Relaxed structures: Fm-3m Ir(111) on Immm Ti3B4(001)

11 cells of Ir(111) on 7 of Ti3B4(001), with [21-3] along [120]; the film is strained by +1.5% and −2.7% in the plane and +0.4% along its normal. The learned potential PET-MAD placed the film on the substrate, for up to three pairs of terminations. DFT then relaxed up to 6 Å on each side of the interface, with the rest of the substrate held and the rest of the film rigid, and the same atoms of each slab alone.

The interface (B56Ir66Ti42), relaxed in r2SCAN+rVV10:
164
Lattice="3.0333 6.5081 0 -9.1 3.254 0 0 0 38.4" pbc="T T F"
Ti -3.035 1.63 6.64
Ti -0.002 1.63 6.64
Ti -6.069 4.884 6.64
Ti -3.035 4.884 6.64
Ti -0.002 4.884 6.64
Ti -6.069 8.138 6.64
Ti -3.035 8.138 6.64
B -7.586 3.255 7.298
B -4.552 3.255 7.298
B -1.519 3.255 7.298
B 1.514 3.255 7.298
B -4.552 6.509 7.298
B -1.519 6.509 7.298
B 1.514 6.509 7.298
B -0.002 0 8.23
B -6.069 3.255 8.23
B -3.036 3.255 8.23
B -0.002 3.254 8.23
B -6.069 6.508 8.23
B -3.036 6.508 8.23
B -0.002 6.508 8.23
Ti -4.552 1.628 9.1
Ti -1.518 1.627 9.1
Ti -7.585 4.882 9.1
Ti -4.552 4.882 9.1
Ti -1.518 4.882 9.1
Ti 1.515 4.882 9.1
Ti -4.552 8.136 9.1
B -0.001 0.001 9.998
B -6.068 3.255 9.998
B -3.035 3.255 9.998
B -0.001 3.255 9.998
B -6.068 6.509 9.998
B -3.035 6.509 9.998
B -0.001 6.509 9.998
B -7.585 3.255 10.912
B -4.551 3.255 10.912
B -1.518 3.255 10.912
B 1.515 3.255 10.912
B -4.551 6.509 10.912
B -1.518 6.509 10.912
B 1.515 6.509 10.912
Ti -3.033 1.627 11.629
Ti 0 1.627 11.629
Ti -6.067 4.881 11.629
Ti -3.033 4.881 11.629
Ti 0 4.881 11.629
Ti -6.067 8.135 11.629
Ti -3.033 8.135 11.629
Ti -7.583 3.254 13.403
Ti -4.55 3.254 13.403
Ti -1.517 3.254 13.403
Ti 1.517 3.254 13.403
Ti -4.55 6.508 13.403
Ti -1.517 6.508 13.403
Ti 1.517 6.508 13.403
B 0 1.63 14.146
B -3.034 4.88 14.144
B -6.067 8.13 14.147
B -3.029 1.63 14.152
B -6.071 4.876 14.152
B 0.003 4.885 14.151
B -3.04 8.13 14.153
B -4.55 1.626 15.047
B -1.502 1.63 15.067
B -7.595 4.879 15.065
B -4.555 4.879 15.053
B -1.513 4.881 15.053
B 1.526 4.878 15.064
B -4.565 8.128 15.069
Ti -6.068 3.242 15.941
Ti -0.001 6.515 15.935
Ti -3.031 3.259 15.955
Ti 0.001 3.258 15.967
Ti -6.071 6.499 15.97
Ti -3.035 6.498 15.96
Ti 3.032 6.506 15.985
B -4.55 1.627 16.816
B -4.551 4.847 16.828
B -7.591 4.877 16.84
B -1.518 4.908 16.829
B 1.52 4.878 16.838
B -1.511 1.653 16.85
B -4.559 8.1 16.855
B -3.032 1.64 17.635
B -6.071 4.855 17.645
B 0.001 4.902 17.639
B -3.034 8.116 17.642
B -3.032 4.877 17.654
B -0.004 1.619 17.783
B -6.073 8.131 17.785
Ti -7.553 3.242 18.478
Ti -1.48 3.327 18.55
Ti 1.504 3.253 18.528
Ti -4.589 6.42 18.545
Ti 1.469 6.513 18.482
Ti -4.568 3.195 18.567
Ti -1.476 6.564 18.57
Ir 0.075 1.387 20.204
Ir -6.194 8.368 20.213
Ir 0.352 4.016 20.685
Ir -6.483 5.743 20.711
Ir -2.156 2.785 20.841
Ir -6.773 3.096 20.8
Ir -4.322 4.303 20.807
Ir -1.875 5.436 20.78
Ir 0.618 6.659 20.799
Ir -1.586 8.128 20.799
Ir -4.007 6.963 20.85
Ir 0.963 2.6 22.871
Ir -8.428 3.183 22.857
Ir 1.258 5.259 22.947
Ir -5.658 7.034 22.918
Ir -1.496 1.391 22.983
Ir -3.721 2.884 23.027
Ir -1.241 4.04 23.016
Ir -5.924 4.366 22.994
Ir -3.422 5.569 23.041
Ir -0.973 6.701 23.01
Ir -3.145 8.228 23.042
Ir -7.491 4.44 25.138
Ir -3.059 1.473 25.184
Ir -0.567 2.659 25.183
Ir -5.28 2.971 25.212
Ir -2.788 4.138 25.201
Ir -0.292 5.319 25.178
Ir -5.005 5.632 25.181
Ir 2.184 6.508 25.182
Ir -2.514 6.809 25.215
Ir -7.197 7.104 25.156
Ir -4.737 8.289 25.156
Ir 0.064 1.268 27.395
Ir -2.142 2.748 27.395
Ir -6.83 3.043 27.395
Ir 0.34 3.931 27.395
Ir -4.348 4.227 27.395
Ir -1.866 5.41 27.395
Ir -6.554 5.706 27.395
Ir 0.616 6.593 27.395
Ir -4.072 6.889 27.395
Ir -1.591 8.072 27.395
Ir -6.278 8.368 27.395
Ir -1.492 1.346 29.6
Ir 0.989 2.53 29.6
Ir -3.699 2.825 29.6
Ir -8.386 3.121 29.6
Ir -1.217 4.009 29.6
Ir -5.904 4.304 29.6
Ir 1.265 5.192 29.6
Ir -3.423 5.488 29.6
Ir -0.941 6.671 29.6
Ir -5.629 6.967 29.6
Ir -3.147 8.15 29.6
Ir -3.049 1.423 31.77
Ir -0.568 2.606 31.77
Ir -5.255 2.902 31.77
Ir -2.774 4.085 31.77
Ir -7.461 4.381 31.77
Ir -0.292 5.269 31.77
Ir -4.98 5.564 31.77
Ir 2.19 6.452 31.77
Ir -2.498 6.748 31.77
Ir -7.186 7.044 31.77
Ir -4.704 8.227 31.77

The strained slab of Fm-3m Ir(111) alone (Ir66), relaxed in r2SCAN+rVV10:
66
Lattice="3.0333 6.5081 0 -9.1 3.254 0 0 0 24" pbc="T T F"
Ir 0.047 1.318 6.526
Ir -2.159 2.797 6.526
Ir -6.847 3.093 6.526
Ir 0.323 3.981 6.526
Ir -4.365 4.277 6.526
Ir -1.883 5.46 6.526
Ir -6.571 5.756 6.526
Ir 0.599 6.643 6.526
Ir -4.089 6.939 6.526
Ir -1.607 8.122 6.526
Ir -6.295 8.418 6.526
Ir -1.521 1.387 8.692
Ir 0.961 2.571 8.692
Ir -3.727 2.867 8.692
Ir -8.415 3.162 8.692
Ir -1.246 4.05 8.692
Ir -5.933 4.346 8.692
Ir 1.236 5.233 8.692
Ir -3.452 5.529 8.692
Ir -0.97 6.712 8.692
Ir -5.658 7.008 8.692
Ir -3.176 8.191 8.692
Ir -3.069 1.474 10.903
Ir -0.587 2.657 10.903
Ir -5.275 2.953 10.903
Ir -2.793 4.136 10.903
Ir -7.481 4.432 10.903
Ir -0.311 5.319 10.903
Ir -4.999 5.615 10.903
Ir 2.171 6.503 10.903
Ir -2.517 6.799 10.903
Ir -7.205 7.094 10.903
Ir -4.723 8.278 10.903
Ir 0.05 1.255 13.12
Ir -2.156 2.734 13.12
Ir -6.844 3.03 13.12
Ir 0.326 3.917 13.12
Ir -4.362 4.213 13.12
Ir -1.88 5.396 13.12
Ir -6.568 5.692 13.12
Ir 0.602 6.58 13.12
Ir -4.086 6.875 13.12
Ir -1.604 8.059 13.12
Ir -6.292 8.354 13.12
Ir -1.506 1.333 15.324
Ir 0.976 2.516 15.324
Ir -3.712 2.812 15.324
Ir -8.4 3.107 15.324
Ir -1.231 3.995 15.324
Ir -5.918 4.291 15.324
Ir 1.251 5.178 15.324
Ir -3.437 5.474 15.324
Ir -0.955 6.657 15.324
Ir -5.643 6.953 15.324
Ir -3.161 8.136 15.324
Ir -3.063 1.409 17.494
Ir -0.581 2.593 17.494
Ir -5.269 2.888 17.494
Ir -2.787 4.072 17.494
Ir -7.475 4.368 17.494
Ir -0.305 5.255 17.494
Ir -4.993 5.551 17.494
Ir 2.176 6.438 17.494
Ir -2.512 6.734 17.494
Ir -7.199 7.03 17.494
Ir -4.718 8.213 17.494
